Relaxed structures from a DFT study of CF2CO adsorbed on Ru(0001)

They can include metastable forms and reference structures, such as a clean host or a free molecule. Learned potentials proposed many of the starting structures, and made any amorphous part.

A slab (C2F2ORu64), relaxed in rev-vdW-DF2 with the first 32 atoms held:
69
Lattice="10.8425 0 0 -5.4212 9.3898 0 0 0 22.5" pbc="T T F"
Ru 0 1.565 6
Ru 2.711 1.565 6
Ru 5.421 1.565 6
Ru 8.132 1.565 6
Ru -1.355 3.912 6
Ru 1.355 3.912 6
Ru 4.066 3.912 6
Ru 6.777 3.912 6
Ru -2.711 6.26 6
Ru 0 6.26 6
Ru 2.711 6.26 6
Ru 5.421 6.26 6
Ru -4.066 8.607 6
Ru -1.355 8.607 6
Ru 1.355 8.607 6
Ru 4.066 8.607 6
Ru 1.355 0.783 8.138
Ru 4.066 0.783 8.138
Ru 6.777 0.783 8.138
Ru 9.487 0.783 8.138
Ru 0 3.13 8.138
Ru 2.711 3.13 8.138
Ru 5.421 3.13 8.138
Ru 8.132 3.13 8.138
Ru -1.355 5.477 8.138
Ru 1.355 5.477 8.138
Ru 4.066 5.477 8.138
Ru 6.777 5.477 8.138
Ru -2.711 7.825 8.138
Ru 0 7.825 8.138
Ru 2.711 7.825 8.138
Ru 5.421 7.825 8.138
Ru -2.707 6.262 10.247
Ru 0.009 1.556 10.255
Ru 2.716 1.565 10.268
Ru 5.429 1.563 10.265
Ru 8.138 1.567 10.273
Ru -1.344 3.909 10.254
Ru 1.364 3.907 10.265
Ru 4.074 3.906 10.273
Ru 6.783 3.908 10.265
Ru 0.002 6.254 10.268
Ru 2.727 6.261 10.278
Ru 5.426 6.255 10.275
Ru -4.055 8.603 10.274
Ru -1.349 8.6 10.267
Ru 1.363 8.604 10.274
Ru 4.07 8.599 10.278
Ru 9.488 0.742 12.323
Ru 1.361 0.788 12.331
Ru 4.067 0.784 12.331
Ru 6.766 0.763 12.327
Ru 2.709 3.117 12.333
Ru 5.412 3.128 12.328
Ru 1.387 5.494 12.336
Ru 4.085 5.471 12.331
Ru 6.765 5.49 12.321
Ru -2.709 7.83 12.331
Ru 2.721 7.832 12.329
Ru 5.436 7.818 12.332
Ru 0.007 7.853 12.324
Ru 0.043 3.1 12.392
Ru 8.121 3.106 12.367
Ru -1.331 5.518 12.39
C -1.078 3.791 13.97
O 8.688 3.17 14.364
C -0.819 5.174 14.409
F 0.527 5.452 14.718
F -1.546 5.665 15.431

A slab (C2F2ORu64), relaxed in rev-vdW-DF2 with the first 32 atoms held:
69
Lattice="10.8425 0 0 -5.4212 9.3898 0 0 0 22.5" pbc="T T F"
Ru 0 1.565 6
Ru 2.711 1.565 6
Ru 5.421 1.565 6
Ru 8.132 1.565 6
Ru -1.355 3.912 6
Ru 1.355 3.912 6
Ru 4.066 3.912 6
Ru 6.777 3.912 6
Ru -2.711 6.26 6
Ru 0 6.26 6
Ru 2.711 6.26 6
Ru 5.421 6.26 6
Ru -4.066 8.607 6
Ru -1.355 8.607 6
Ru 1.355 8.607 6
Ru 4.066 8.607 6
Ru 1.355 0.783 8.138
Ru 4.066 0.783 8.138
Ru 6.777 0.783 8.138
Ru 9.487 0.783 8.138
Ru 0 3.13 8.138
Ru 2.711 3.13 8.138
Ru 5.421 3.13 8.138
Ru 8.132 3.13 8.138
Ru -1.355 5.477 8.138
Ru 1.355 5.477 8.138
Ru 4.066 5.477 8.138
Ru 6.777 5.477 8.138
Ru -2.711 7.825 8.138
Ru 0 7.825 8.138
Ru 2.711 7.825 8.138
Ru 5.421 7.825 8.138
Ru 8.123 1.567 10.224
Ru 0.004 1.552 10.264
Ru 2.726 1.562 10.257
Ru 5.428 1.558 10.272
Ru -1.347 3.904 10.286
Ru 1.362 3.906 10.274
Ru 4.069 3.913 10.278
Ru 6.79 3.911 10.276
Ru 5.431 6.245 10.269
Ru -2.701 6.254 10.273
Ru 0.009 6.253 10.269
Ru 2.721 6.258 10.271
Ru -4.056 8.6 10.253
Ru -1.352 8.605 10.27
Ru 1.368 8.605 10.277
Ru 4.076 8.611 10.272
Ru 4.088 0.777 12.329
Ru 6.791 0.782 12.326
Ru 2.739 3.145 12.325
Ru 5.43 3.127 12.329
Ru 8.135 3.113 12.328
Ru -1.354 5.489 12.334
Ru 1.364 5.482 12.33
Ru 4.065 5.452 12.328
Ru 6.797 5.457 12.329
Ru -2.679 7.814 12.327
Ru -0.004 7.819 12.332
Ru 2.678 7.814 12.333
Ru 1.391 0.827 12.385
Ru 9.484 0.771 12.384
Ru 0.001 3.153 12.35
Ru 5.425 7.794 12.36
C 10.588 0.131 13.992
C 0.825 1.053 14.406
O 5.172 8.282 14.38
F 0.377 2.353 14.725
F 1.628 0.679 15.422

A slab (C2F2ORu64), relaxed in rev-vdW-DF2 with the first 32 atoms held:
69
Lattice="10.8425 0 0 -5.4212 9.3898 0 0 0 22.5" pbc="T T F"
Ru 0 1.565 6
Ru 2.711 1.565 6
Ru 5.421 1.565 6
Ru 8.132 1.565 6
Ru -1.355 3.912 6
Ru 1.355 3.912 6
Ru 4.066 3.912 6
Ru 6.777 3.912 6
Ru -2.711 6.26 6
Ru 0 6.26 6
Ru 2.711 6.26 6
Ru 5.421 6.26 6
Ru -4.066 8.607 6
Ru -1.355 8.607 6
Ru 1.355 8.607 6
Ru 4.066 8.607 6
Ru 1.355 0.783 8.138
Ru 4.066 0.783 8.138
Ru 6.777 0.783 8.138
Ru 9.487 0.783 8.138
Ru 0 3.13 8.138
Ru 2.711 3.13 8.138
Ru 5.421 3.13 8.138
Ru 8.132 3.13 8.138
Ru -1.355 5.477 8.138
Ru 1.355 5.477 8.138
Ru 4.066 5.477 8.138
Ru 6.777 5.477 8.138
Ru -2.711 7.825 8.138
Ru 0 7.825 8.138
Ru 2.711 7.825 8.138
Ru 5.421 7.825 8.138
Ru 2.719 1.561 10.245
Ru 0.018 1.566 10.271
Ru 5.425 1.56 10.268
Ru 8.136 1.559 10.268
Ru -1.35 3.906 10.276
Ru 1.369 3.906 10.252
Ru 4.066 3.904 10.257
Ru 6.786 3.91 10.275
Ru 2.717 6.247 10.265
Ru -2.707 6.257 10.273
Ru 0.01 6.258 10.282
Ru 5.425 6.257 10.277
Ru -4.057 8.603 10.27
Ru -1.345 8.599 10.275
Ru 1.365 8.604 10.265
Ru 4.07 8.605 10.267
Ru 1.322 0.761 12.323
Ru 6.8 0.78 12.327
Ru 9.487 0.782 12.33
Ru -0.016 3.13 12.333
Ru 8.127 3.124 12.325
Ru 5.46 3.153 12.319
Ru -1.353 5.479 12.328
Ru 1.348 5.492 12.33
Ru 4.087 5.496 12.337
Ru 6.777 5.483 12.335
Ru -2.716 7.799 12.328
Ru 0.016 7.819 12.325
Ru 2.712 7.826 12.331
Ru 5.427 7.837 12.325
Ru 4.081 0.752 12.362
Ru 2.709 3.172 12.556
C 3.207 2.217 14.174
O 3.766 1.144 14.501
C 2.58 3.424 14.626
F 1.376 3.357 15.274
F 3.328 4.376 15.267
